Relaxed surfaces of ZnNi2Cu (P4/mmm)

Miller indices refer to the conventional cell with roughly a = 3.6 Å, c = 7.1 Å. A slab's termination, or an adsorbate's site, needn't be the most stable one. Unless it was free, the lattice is the bulk crystal's, which may come from another functional.

A (112) slab (8 Cu, 16 Ni and 8 Zn atoms, net moment 4.5 μB), relaxed in RPBE:
32
Lattice="5.1 0 0 0 9.0343 0 0 0 20.5237" pbc="T T F"
Zn 0 1.512 6.965
Zn 2.55 6.138 7.047
Cu 1.278 3.818 7.095
Cu 3.822 3.818 7.095
Ni 2.55 1.515 7.193
Ni 0 6.154 7.234
Ni 1.269 8.335 7.207
Ni 3.831 8.335 7.207
Ni 0 0.11 9.213
Cu 1.265 2.363 9.194
Cu 3.835 2.363 9.194
Zn 0 4.66 9.247
Ni 2.55 4.662 9.174
Ni 1.296 6.879 9.235
Ni 3.804 6.879 9.235
Zn 2.55 0.056 9.251
Cu 1.265 0.914 11.329
Cu 3.835 0.914 11.329
Ni 0 3.166 11.311
Zn 2.55 3.22 11.273
Ni 1.296 5.431 11.288
Ni 3.804 5.431 11.288
Ni 2.55 7.649 11.35
Zn 0 7.651 11.277
Ni 2.55 1.761 13.331
Ni 1.269 3.975 13.317
Ni 3.831 3.975 13.317
Ni 0 6.156 13.289
Cu 1.278 8.493 13.429
Cu 3.822 8.493 13.429
Zn 2.55 6.172 13.477
Zn 0 1.764 13.559

A (112) slab with C added as an adsorbate (1 C, 8 Cu, 16 Ni and 8 Zn atoms, net moment 2.9 μB), relaxed in RPBE with the first 16 atoms held:
33
Lattice="5.1 0 0 0 9.0343 0 0 0 20.5237" pbc="T T F"
Zn 0 1.512 5.715
Cu 1.278 3.818 5.845
Cu 3.822 3.818 5.845
Zn 2.55 6.138 5.797
Ni 2.55 1.515 5.943
Ni 0 6.154 5.984
Ni 1.269 8.335 5.957
Ni 3.831 8.335 5.957
Cu 1.265 2.363 7.944
Cu 3.835 2.363 7.944
Ni 2.55 4.662 7.924
Ni 0 0.11 7.963
Zn 2.55 0.056 8.001
Zn 0 4.66 7.997
Ni 1.296 6.879 7.985
Ni 3.804 6.879 7.985
Zn 2.55 3.231 10.023
Ni 1.293 5.428 10.043
Ni 3.807 5.428 10.043
Zn 0 7.653 10.011
Cu 1.269 0.921 10.073
Cu 3.831 0.921 10.073
Ni 0 3.17 10.085
Ni 2.55 7.655 10.088
Ni 0 6.208 12.037
Ni 1.244 4.009 12.145
Ni 3.856 4.009 12.145
Ni 2.55 1.666 12.159
Zn 2.55 6.215 12.202
Cu 1.271 8.466 12.171
Cu 3.829 8.466 12.171
Zn 0 1.712 12.27
C 2.55 3.206 13.025

A (112) slab with C added as an adsorbate (1 C, 8 Cu, 16 Ni and 8 Zn atoms, net moment 2.9 μB), relaxed in RPBE with the first 16 atoms held:
33
Lattice="5.1 0 0 0 9.0343 0 0 0 20.5237" pbc="T T F"
Zn 0 1.512 5.715
Cu 1.278 3.818 5.845
Cu 3.822 3.818 5.845
Zn 2.55 6.138 5.797
Ni 2.55 1.515 5.943
Ni 0 6.154 5.984
Ni 1.269 8.335 5.957
Ni 3.831 8.335 5.957
Cu 1.265 2.363 7.944
Cu 3.835 2.363 7.944
Ni 2.55 4.662 7.924
Ni 0 0.11 7.963
Zn 2.55 0.056 8.001
Zn 0 4.66 7.997
Ni 1.296 6.879 7.985
Ni 3.804 6.879 7.985
Zn 2.55 3.243 10.043
Ni 1.29 5.432 10.035
Ni 3.81 5.433 10.035
Zn 0 7.641 10.029
Cu 1.264 0.92 10.072
Cu 3.836 0.92 10.072
Ni 0 3.174 10.055
Ni 2.55 7.662 10.104
Ni 2.55 1.749 12.069
Ni 1.269 3.963 12.193
Ni 3.831 3.963 12.193
Ni 0 6.197 12.156
Zn 2.55 6.2 12.19
Cu 1.277 8.503 12.181
Cu 3.824 8.503 12.181
Zn 0 1.737 12.293
C 0 4.74 13.181

A (112) slab with O added as an adsorbate (8 Cu, 16 Ni, 1 O and 8 Zn atoms, net moment 3 μB), relaxed in RPBE with the first 16 atoms held:
33
Lattice="5.1 0 0 0 9.0343 0 0 0 20.5237" pbc="T T F"
Zn 0 1.512 5.715
Cu 1.278 3.818 5.845
Cu 3.822 3.818 5.845
Zn 2.55 6.138 5.797
Ni 2.55 1.515 5.943
Ni 0 6.154 5.984
Ni 1.269 8.335 5.957
Ni 3.831 8.335 5.957
Cu 1.265 2.363 7.944
Cu 3.835 2.363 7.944
Ni 2.55 4.662 7.924
Ni 0 0.11 7.963
Zn 2.55 0.056 8.001
Zn 0 4.66 7.997
Ni 1.296 6.879 7.985
Ni 3.804 6.879 7.985
Ni 1.278 5.426 10.033
Ni 3.82 5.426 10.033
Zn 5.099 7.639 10.035
Cu 1.264 0.92 10.061
Cu 3.834 0.919 10.061
Zn 2.549 3.248 10.056
Ni 5.099 3.17 10.07
Ni 2.549 7.667 10.081
Ni 2.548 1.745 12.057
Zn 2.549 6.221 12.119
Ni 5.099 6.188 12.14
Ni 1.274 3.954 12.184
Ni 3.823 3.954 12.184
Cu 1.277 8.494 12.172
Cu 3.821 8.493 12.171
Zn 5.098 1.694 12.26
O 5.099 4.731 13.26

A (112) slab with O added as an adsorbate (8 Cu, 16 Ni, 1 O and 8 Zn atoms, net moment 5 μB), relaxed in RPBE with the first 16 atoms held:
33
Lattice="5.1 0 0 0 9.0343 0 0 0 20.5237" pbc="T T F"
Zn 0 1.512 5.715
Cu 1.278 3.818 5.845
Cu 3.822 3.818 5.845
Zn 2.55 6.138 5.797
Ni 2.55 1.515 5.943
Ni 0 6.154 5.984
Ni 1.269 8.335 5.957
Ni 3.831 8.335 5.957
Cu 1.265 2.363 7.944
Cu 3.835 2.363 7.944
Ni 2.55 4.662 7.924
Ni 0 0.11 7.963
Zn 2.55 0.056 8.001
Zn 0 4.66 7.997
Ni 1.296 6.879 7.985
Ni 3.804 6.879 7.985
Zn 2.55 3.23 10.049
Ni 1.29 5.422 10.047
Ni 3.81 5.422 10.047
Zn 0 7.657 10.014
Cu 1.277 0.925 10.074
Cu 3.823 0.925 10.074
Ni 0 3.192 10.09
Ni 2.55 7.651 10.074
Ni 0 6.172 12.022
Zn 0 1.694 12.214
Ni 2.55 1.726 12.193
Ni 1.24 4 12.193
Ni 3.86 4 12.193
Zn 2.55 6.229 12.184
Cu 1.279 8.479 12.157
Cu 3.821 8.479 12.157
O 2.55 3.245 13.254
